Relaxed structures: Cmce BaSiN2(010) on P-4m2 Si3Ge(112) [diamond structure (110)]

1 cell of BaSiN2(010) on 1 of Si3Ge(112), with [100] along [1-10]; the film is strained by +2.4% and −2.3% in the plane and −0.3% along its normal. The learned potential PET-MAD placed the film on the substrate, for up to three pairs of terminations. DFT then relaxed up to 6 Å on each side of the interface, with the rest of the substrate held and the rest of the film rigid, and the same atoms of each slab alone.

The interface (16 Ba, 12 Ge, 4 H, 32 N and 52 Si atoms), relaxed in r2SCAN+rVV10:
116
Lattice="5.4703 0 0 0 7.7543 0 0 0 60.48" pbc="T T F"
H 3.58 1.839 6.927
H 0.528 3.796 6.912
H 3.625 5.804 6.896
H 0.485 7.722 6.939
Si 1.407 3.798 8.12
Ge 2.717 5.775 8.137
Si 2.723 1.865 8.153
Si 1.353 7.719 8.156
Si 4.115 1.853 10.04
Ge 0.006 3.818 10.049
Si 4.096 5.774 10.075
Si 5.467 7.686 10.068
Ge 2.735 1.874 11.992
Si 1.366 3.836 12.015
Si 2.737 5.747 11.997
Si 1.374 7.663 11.973
Si 4.103 1.885 13.948
Si 0 3.805 13.929
Si 4.103 5.724 13.909
Ge 0 7.682 13.929
Si 1.368 3.794 15.848
Si 2.735 1.875 15.867
Ge 2.735 5.752 15.867
Si 1.368 7.71 15.887
Si 4.103 1.865 17.787
Ge 0 3.823 17.806
Si 4.103 5.781 17.825
Si 0 7.7 17.806
Ge 2.735 1.893 19.744
Si 2.735 5.77 19.744
Si 1.368 7.69 19.725
Si 1.368 3.851 19.764
Si 4.103 1.922 21.702
Si 0 3.841 21.683
Si 4.103 5.76 21.664
Ge 0 7.718 21.683
Si 2.735 1.911 23.622
Si 1.368 3.831 23.602
Ge 2.735 5.789 23.622
Si 1.368 7.746 23.641
Si 4.088 1.877 25.558
Ge 0.001 3.842 25.577
Si 4.099 5.81 25.591
Si 0.002 7.732 25.567
Si 1.456 3.833 27.524
Si 2.684 5.851 27.51
Ge 2.791 1.864 27.579
Si 1.242 7.698 27.569
Si 5.153 3.74 29.016
Si 4.416 5.926 29.084
Si 3.981 1.842 29.684
Ge 0.221 0.07 29.774
Ba 2.162 0.629 32.631
Ba 4.855 3.797 32.671
N 4.893 0.922 33.544
N 2.14 3.501 33.54
N 0.77 6.078 33.718
N 3.51 6.089 33.695
Si 2.143 5.174 34.115
Si 4.88 7.004 34.113
Si 4.884 1.389 35.236
Si 2.144 3.031 35.234
N 0.778 2.212 35.848
N 3.515 2.213 35.835
N 2.152 4.705 35.846
N 4.874 7.469 35.846
Ba 4.883 4.719 36.492
Ba 2.144 7.457 36.481
Ba 4.88 0.813 38.459
Ba 2.147 3.601 38.46
N 2.147 0.867 39.165
N 4.881 3.546 39.169
N 0.779 6.083 39.214
N 3.513 6.082 39.211
Si 4.881 5.226 39.763
Si 2.147 6.941 39.76
Si 2.146 1.349 40.875
Si 4.88 3.063 40.876
N 0.775 2.201 41.422
N 3.509 2.211 41.427
N 4.882 4.745 41.471
N 2.147 7.422 41.469
Ba 2.143 4.694 42.175
Ba 4.884 7.474 42.179
Ba 2.145 0.813 44.13
Ba 4.883 3.601 44.131
N 4.882 0.867 44.836
N 2.146 3.546 44.84
N 0.778 6.082 44.882
N 3.514 6.083 44.885
Si 2.146 5.226 45.434
Si 4.882 6.941 45.431
Si 4.881 1.349 46.545
Si 2.145 3.063 46.547
N 0.774 2.211 47.098
N 3.51 2.201 47.093
N 2.147 4.745 47.142
N 4.882 7.422 47.139
Ba 4.878 4.694 47.846
Ba 2.148 7.474 47.85
Ba 4.882 0.826 49.795
Ba 2.147 3.612 49.801
N 2.147 0.863 50.509
N 4.88 3.577 50.511
N 0.78 6.096 50.522
N 3.514 6.094 50.519
Si 4.882 5.258 51.095
Si 2.148 6.936 51.094
Si 2.147 1.322 52.226
Si 4.881 3.115 52.227
N 0.777 2.215 52.711
N 3.512 2.221 52.715
N 4.879 4.801 52.81
N 2.146 7.392 52.809
Ba 2.147 4.49 53.53
Ba 4.883 7.706 53.535

The strained slab of Cmce BaSiN2(010) alone (16 Ba, 32 N and 16 Si atoms), relaxed in r2SCAN+rVV10:
64
Lattice="5.4703 0 0 0 7.7543 0 0 0 34.56" pbc="T T F"
Ba 2.14 0.587 6.992
Ba 4.875 3.755 6.992
N 4.875 0.868 7.624
N 2.14 3.474 7.624
N 0.772 6.049 7.736
N 3.507 6.048 7.736
Si 2.14 5.157 8.211
Si 4.875 6.939 8.211
Si 4.874 1.327 9.34
Si 2.139 3.015 9.34
N 0.771 2.172 9.902
N 3.506 2.17 9.902
N 2.139 4.69 9.93
N 4.874 7.406 9.931
Ba 2.138 7.445 10.648
Ba 4.874 4.65 10.651
Ba 4.872 0.772 12.586
Ba 2.14 3.561 12.587
N 2.139 0.826 13.292
N 4.873 3.506 13.296
N 0.771 6.042 13.341
N 3.506 6.042 13.339
Si 4.873 5.186 13.89
Si 2.139 6.901 13.887
Si 2.138 1.309 15.002
Si 4.872 3.023 15.003
N 0.767 2.161 15.549
N 3.501 2.171 15.554
N 4.874 4.705 15.598
N 2.139 7.382 15.596
Ba 2.135 4.653 16.302
Ba 4.876 7.434 16.306
Ba 2.137 0.772 18.257
Ba 4.875 3.561 18.258
N 4.874 0.826 18.963
N 2.138 3.506 18.967
N 0.77 6.042 19.009
N 3.507 6.042 19.012
Si 2.138 5.186 19.561
Si 4.874 6.901 19.558
Si 4.873 1.309 20.672
Si 2.137 3.023 20.674
N 0.766 2.171 21.225
N 3.502 2.161 21.22
N 2.139 4.705 21.269
N 4.874 7.382 21.267
Ba 4.87 4.653 21.973
Ba 2.141 7.434 21.977
Ba 4.874 0.786 23.922
Ba 2.139 3.572 23.928
N 2.139 0.823 24.636
N 4.873 3.537 24.638
N 0.772 6.056 24.649
N 3.506 6.054 24.646
Si 4.874 5.218 25.223
Si 2.14 6.895 25.221
Si 2.14 1.282 26.353
Si 4.873 3.074 26.354
N 0.769 2.175 26.838
N 3.504 2.181 26.842
N 4.871 4.761 26.937
N 2.138 7.351 26.936
Ba 2.139 4.449 27.657
Ba 4.875 7.666 27.662
